Relaxed surfaces of LiTaO3 (R-3)

Miller indices refer to the conventional cell with roughly a = 5.2 Å, c = 14.1 Å. A slab's termination, or an adsorbate's site, needn't be the most stable one. Unless it was free, the lattice is the bulk crystal's, which may come from another functional.

A (0001) slab (6 Li, 18 O and 6 Ta atoms), relaxed in r2SCAN:
30
Lattice="5.216 0 0 -2.608 4.5172 0 0 0 28.4307" pbc="T T F"
Li 0 0 7.942
O 1.882 0.045 8.387
O 4.236 1.608 8.387
O 1.706 2.865 8.387
Ta 0 3.011 9.238
Ta 2.608 1.506 9.666
O 0.92 1.707 10.563
O -1.59 2.867 10.563
O 0.67 4.461 10.563
Li 0 0 11.497
Li 0 3.011 12.223
O 1.574 0.131 13.116
O 4.316 1.297 13.116
O 1.935 3.089 13.116
Ta 2.608 1.506 13.944
Ta 0 0 14.487
O 3.508 0.208 15.315
O 1.034 1.375 15.315
O 3.281 2.934 15.315
Li 0 3.011 16.208
Li 2.608 1.506 16.933
O -0.67 1.562 17.868
O 1.59 3.156 17.868
O -0.92 4.316 17.868
Ta 0 0 18.765
Ta 0 3.011 19.193
O 0.726 1.461 20.044
O -1.706 3.158 20.044
O 0.98 4.415 20.044
Li 2.608 1.506 20.489

A (10-14) slab (8 Li, 24 O and 8 Ta atoms), relaxed in r2SCAN:
40
Lattice="5.216 0 0 0 7.6705 0 0 0 25.7875" pbc="T T F"
O 1.113 6.359 7.488
O 3.541 7.231 8.014
O 1.988 3.711 8.194
Ta 2.519 5.426 8.522
Li 2.409 1.853 8.654
Ta 5.168 6.942 8.852
Li 0.208 3.442 9.096
O 0.637 1.061 9.226
O 4.344 5.093 9.16
O 1.584 5.971 10.028
O 3.622 2.278 10.233
O 4.53 7.214 10.849
O 0.906 3.174 10.961
Ta 5.209 1.295 11.174
Li 5.214 5.2 11.345
Li 2.601 6.746 11.686
Ta 2.609 2.811 11.766
O 1.683 0.948 12.003
O 3.281 4.576 12.077
O 4.177 1.835 12.706
O 1.039 5.835 13.081
O 1.935 3.094 13.711
O 3.533 6.723 13.785
Ta 2.607 4.859 14.022
Li 2.615 0.925 14.102
Li 0.002 2.47 14.443
Ta 0.007 6.376 14.613
O 4.31 4.497 14.827
O 0.686 0.456 14.938
O 1.594 5.392 15.554
O 3.632 1.7 15.759
O 0.872 2.578 16.628
O 4.579 6.609 16.562
Li 5.008 4.228 16.691
Ta 0.048 0.729 16.935
Li 2.807 5.817 17.133
Ta 2.698 2.244 17.265
O 3.228 3.959 17.593
O 1.675 0.439 17.773
O 4.103 1.311 18.299

A (10-11) slab (6 Li, 18 O and 6 Ta atoms), relaxed in r2SCAN:
30
Lattice="5.216 0 0 -2.608 4.9828 0 0 0 27.293" pbc="T T F"
O -0.577 4.455 7.522
Li 2.93 3.652 8.091
O 1.297 1.978 8.51
Ta 2.647 0.52 8.817
O 1.856 4.878 9.168
O 3.705 2.318 9.259
Ta 0.101 1.609 9.918
O 1.635 0.171 10.36
Li 2.555 3.866 11.027
O 0.706 2.884 11.235
O 4.548 0.765 11.716
Li -0.001 4.881 12.163
O -1.577 3.364 12.742
Ta 0 2.028 12.979
O 1.688 1.269 13.475
O 0.92 3.714 13.818
Ta 2.608 2.955 14.314
O 4.185 1.619 14.551
Li 2.609 0.102 15.13
O -1.94 4.218 15.577
O 1.902 2.098 16.058
Li 0.053 1.117 16.266
O 0.973 4.812 16.933
Ta 2.507 3.373 17.375
O -1.097 2.665 18.034
O 0.752 0.105 18.125
Ta -0.039 4.463 18.476
O 1.311 3.005 18.783
Li -0.322 1.331 19.202
O 3.185 0.528 19.771

A (10-17) slab (12 Li, 36 O and 12 Ta atoms), relaxed in r2SCAN:
60
Lattice="5.216 0 0 -2.608 11.5609 0 0 0 26.6972" pbc="T T F"
O -1.509 8.88 7.537
O 0.889 9.94 7.875
Li 2.581 0.128 8.14
O 0.693 0.019 8.591
Ta 2.551 9.806 8.726
Ta -0.119 8.232 8.775
O -0.633 6.49 8.882
O 3.532 1.507 9.225
O 1.714 8.079 9.445
O 0.867 2.659 9.751
Li -0.148 4.761 9.778
Li 2.794 6.439 9.824
O -1.056 9.146 10.091
Ta -0.035 0.886 10.319
O 3.241 4.246 10.506
O 1.896 10.639 10.52
Ta 2.563 2.439 10.583
O 1.644 0.709 11.243
O 1.023 5.648 11.194
Li 2.603 8.762 11.545
Li -0.016 10.437 11.472
O 4.168 1.743 11.72
O 3.507 6.701 11.68
Ta 2.602 4.937 12.368
O 0.681 8.338 12.373
O 1.94 3.152 12.466
Ta 0 6.557 12.529
O -1.567 9.83 12.999
O -0.913 4.802 13.227
Li -0.005 2.789 13.269
Li 2.613 1.329 13.428
O 0.913 10.878 13.471
O 1.567 5.849 13.698
O 0.668 0.966 14.231
Ta 0 9.123 14.168
O -0.681 7.341 14.324
Ta 2.614 10.742 14.329
O 3.656 2.375 14.977
O 1.709 8.978 15.017
Li 0.016 5.242 15.225
Li 2.613 6.918 15.152
O 0.964 3.41 15.454
O -1.023 10.031 15.503
Ta 0.045 1.68 16.114
O 3.32 5.04 16.177
O 1.975 11.434 16.192
Ta 2.643 3.232 16.378
O 1.056 6.533 16.606
O 1.741 1.46 16.946
Li 2.422 9.241 16.873
Li 0.148 10.919 16.92
O -1.714 7.6 17.253
O 4.292 2.611 17.473
O 0.633 9.189 17.815
Ta 0.119 7.447 17.922
Ta 2.665 5.873 17.972
O 1.915 4.099 18.106
Li 0.027 3.991 18.557
O -0.889 5.74 18.822
O 1.509 6.799 19.16

A (3-2-12) slab (14 Li, 42 O and 14 Ta atoms), relaxed in r2SCAN with the first 28 atoms held:
70
Lattice="7.6705 0 0 2.9703 8.7875 0 0 0 25.9386" pbc="T T F"
O 8.123 1.689 10.913
Li 4.507 3.831 10.948
Ta 8.402 3.758 10.971
O 8.778 8.625 11.107
O 8.957 5.505 11.51
Ta 6.362 1.584 11.647
Li 2.587 1.511 11.669
O 6.641 3.653 11.705
O 6.141 6.677 11.847
O 4.5 2.11 12.431
O 4 5.135 12.573
Ta 4.278 7.204 12.631
Li 8.054 7.276 12.609
O 1.684 3.282 12.768
O 1.863 0.163 13.171
Ta 2.239 5.029 13.307
Li 6.134 4.957 13.33
O 2.518 7.098 13.365
O 6.718 1.335 13.508
O 8.047 5.555 14.091
O 7.547 8.58 14.234
Li 0.96 1.934 14.269
Ta 4.855 1.861 14.292
O 5.231 6.728 14.428
O 5.41 3.608 14.831
O 3.094 1.756 15.026
Li 9.681 8.402 14.99
Ta 5.786 8.474 14.968
O 3.772 3.672 7.546
O 4.252 0.865 7.677
Li 3.961 8.701 7.721
O 1.515 1.734 7.824
O 4.906 7.038 8.025
O 6.929 0.078 8.342
Ta 3.978 5.399 8.34
Li 8.263 5.525 8.458
Ta 3.079 2.14 8.579
Li 7.513 2.117 8.733
O 2.349 5.95 8.79
Ta 5.304 0.162 9.096
O 7.87 3.955 9.223
O 7.529 7.079 9.209
O 5.385 1.992 9.813
O 5.031 5.239 9.839
O 3.065 0.325 9.925
Ta 5.771 7.203 10.014
O 2.701 3.13 10.185
Li 9.764 6.907 10.457
O 3.93 7.525 10.782
O 2.587 4.708 15.157
Li 4.424 5.326 15.482
O 0.846 0.315 15.754
Ta 8.417 5.03 15.924
O 8.152 3.12 16.014
O 5.832 1.454 16.126
O 9.156 6.994 16.1
O 6.659 5.154 16.73
O 6.318 8.278 16.715
Ta 5.914 3.283 16.842
O 4.169 6.283 17.149
Li 3.704 1.329 17.206
Ta 0.468 1.305 17.359
Li 5.925 6.707 17.481
O 4.288 3.367 17.596
Ta 2.54 6.834 17.599
O 9.282 5.195 17.914
O 2.032 1.711 18.114
Li 2.556 3.532 18.218
O 6.965 2.581 18.262
O 10.416 8.561 18.392

A (2-1-16) slab (12 Li, 36 O and 12 Ta atoms), relaxed in r2SCAN with the first 20 atoms held:
60
Lattice="7.6705 0 0 -3.5469 8.309 0 0 0 24.4089" pbc="T T F"
O 3.171 4.709 10.962
Ta 2.816 2.839 11.132
Li -0.96 2.865 11.061
O 2.26 7.285 11.12
O 4.576 2.101 11.207
O -0.453 6.208 11.446
O 1.863 1.024 11.533
Ta 1.308 5.47 11.521
Li 5.083 5.444 11.592
O 0.953 3.6 11.691
O 6.718 1.311 12.718
Li -0.96 7.776 12.817
O 5.807 3.888 12.876
Ta 2.816 7.751 12.888
O 4.576 7.013 12.963
O 3.094 2.81 13.202
Li 0.96 2.047 13.348
Ta 4.855 2.072 13.277
O 1.863 5.935 13.288
O 4.5 0.203 13.447
O -0.829 2.997 6.811
O 2.754 8.069 6.861
Li 3.625 6.414 7.027
O 3.821 4.559 7.491
O -1.248 5.668 7.593
O 1.101 0.815 7.749
Ta 6.896 1.259 7.65
Ta 5.493 3.927 7.939
Li 3.308 1.354 7.967
O 5.093 2.022 8.311
Li 2.302 4.305 8.622
O -0.345 8.098 9.162
Ta -0.718 6.207 9.332
O 2.318 2.419 9.355
O 1.024 5.474 9.438
O 7.15 1.146 9.65
Ta 1.327 0.523 9.739
O -1.658 4.341 9.721
O -2.525 6.993 9.913
Li 5.123 0.571 10.061
Li 2.547 4.341 14.348
O -1.022 6.228 14.496
O 1.658 0.571 14.688
Ta -1.327 4.388 14.67
O 0.52 3.766 14.759
O 3.099 7.747 14.971
O 5.353 2.492 15.054
Ta -2.829 7.014 15.077
O 4.468 5.122 15.247
Li 5.368 0.607 15.787
O 2.578 2.89 16.098
Li 4.362 3.558 16.442
Ta 2.178 0.984 16.47
O -1.101 4.097 16.66
Ta 0.774 3.653 16.759
O -2.299 7.552 16.816
O 3.849 0.353 16.918
Li 0.499 6.806 17.382
O 1.37 5.151 17.548
O 0.829 1.915 17.598

A (2-1-13) slab (10 Li, 30 O and 10 Ta atoms), relaxed in r2SCAN with the first 16 atoms held:
50
Lattice="5.624 0 0 2.4188 8.7046 0 0 0 25.9844" pbc="T T F"
O 3.704 0.316 10.969
O 4.662 3.534 11.081
Li 1.11 2.817 11.676
Li 6.933 5.887 12.022
O 3.381 5.171 12.617
O 4.339 8.389 12.73
Ta 3.84 0.496 12.866
O 2.76 2.282 12.936
O 5.283 1.734 13.048
Ta 4.203 3.521 13.119
O 6.122 4.332 13.255
O 7.081 7.55 13.367
Li 3.529 6.833 13.962
Li 1.309 1.199 14.308
O 3.381 0.482 14.903
O 4.339 3.701 15.016
O 5.296 0.583 7.768
O 2.486 2.574 7.756
Li 4.301 2.266 7.887
O 6.563 5.858 7.943
Li 4.772 6.447 8.018
Ta 1.192 1.269 8.487
O 5.846 3.089 8.566
Ta 1.683 4.323 8.569
O 3.606 4.999 8.664
O 4.662 8.337 8.723
Li 6.837 7.83 8.97
O 1.043 1.193 10.388
O 1.877 4.382 10.454
Ta 3.813 5.135 10.591
O 2.798 6.991 10.628
O 5.278 6.387 10.683
Ta 4.292 8.162 10.83
Ta 6.169 4.559 15.154
O 5.184 6.333 15.302
O 2.04 5.73 15.357
Ta 6.648 7.586 15.394
O 2.961 8.339 15.531
O 1.376 2.823 15.597
Li 3.625 4.89 17.015
O 5.8 4.384 17.262
O 6.856 7.722 17.321
O 2.197 0.927 17.418
Ta 3.155 8.397 17.415
Ta 1.227 2.747 17.498
Li 5.69 6.274 17.967
O 3.898 6.863 18.042
Li 3.742 1.75 18.097
O 5.557 1.442 18.228
O 2.746 3.433 18.216
